Relaxed crystal structures

Sr6Sn2NF (Fm-3m), relaxed in r2SCAN:
{"group": "Fm-3m", "cell": {"a": 10.436}, "sites": [["Sr", "24e", 0.2418, 0, 0], ["Sn", "8c", 0.25, 0.25, 0.25], ["N", "4a", 0, 0, 0], ["F", "4b", 0.5, 0.5, 0.5]]}

Ca6Sn2NCl (Fm-3m), relaxed in r2SCAN:
{"group": "Fm-3m", "cell": {"a": 10.131}, "sites": [["Ca", "24e", 0.2316, 0, 0], ["Sn", "8c", 0.25, 0.25, 0.25], ["N", "4a", 0, 0, 0], ["Cl", "4b", 0.5, 0.5, 0.5]]}

Sr6Sn2NH (Fm-3m), relaxed in r2SCAN:
{"group": "Fm-3m", "cell": {"a": 10.481}, "sites": [["Sr", "24e", 0.2409, 0, 0], ["Sn", "8c", 0.25, 0.25, 0.25], ["N", "4a", 0, 0, 0], ["H", "4b", 0.5, 0.5, 0.5]]}

K2RuSnH6 (Fm-3m), relaxed in r2SCAN:
{"group": "Fm-3m", "cell": {"a": 7.965}, "sites": [["H", "24e", 0.221, 0, 0], ["K", "8c", 0.25, 0.25, 0.25], ["Ru", "4a", 0, 0, 0], ["Sn", "4b", 0.5, 0.5, 0.5]]}

Cs2MgSnCl6 (Fm-3m), relaxed in r2SCAN:
{"group": "Fm-3m", "cell": {"a": 10.638}, "sites": [["Cl", "24e", 0.2362, 0, 0], ["Cs", "8c", 0.25, 0.25, 0.25], ["Mg", "4a", 0, 0, 0], ["Sn", "4b", 0.5, 0.5, 0.5]]}

Ca6Sn2NH (Fm-3m), relaxed in r2SCAN:
{"group": "Fm-3m", "cell": {"a": 9.816}, "sites": [["Ca", "24e", 0.2402, 0, 0], ["Sn", "8c", 0.25, 0.25, 0.25], ["N", "4a", 0, 0, 0], ["H", "4b", 0.5, 0.5, 0.5]]}

Mg6Sn2NH (Fm-3m), relaxed in r2SCAN:
{"group": "Fm-3m", "cell": {"a": 8.79}, "sites": [["Mg", "24e", 0.2423, 0, 0], ["Sn", "8c", 0.25, 0.25, 0.25], ["N", "4a", 0, 0, 0], ["H", "4b", 0.5, 0.5, 0.5]]}

Ba6Sn2NH (Fm-3m), relaxed in r2SCAN:
{"group": "Fm-3m", "cell": {"a": 11.094}, "sites": [["Ba", "24e", 0.2414, 0, 0], ["Sn", "8c", 0.25, 0.25, 0.25], ["N", "4a", 0, 0, 0], ["H", "4b", 0.5, 0.5, 0.5]]}

Ca6CuSn2N (Fm-3m), relaxed in r2SCAN:
{"group": "Fm-3m", "cell": {"a": 10.197}, "sites": [["Ca", "24e", 0.2319, 0, 0], ["Sn", "8c", 0.25, 0.25, 0.25], ["N", "4a", 0, 0, 0], ["Cu", "4b", 0.5, 0.5, 0.5]]}
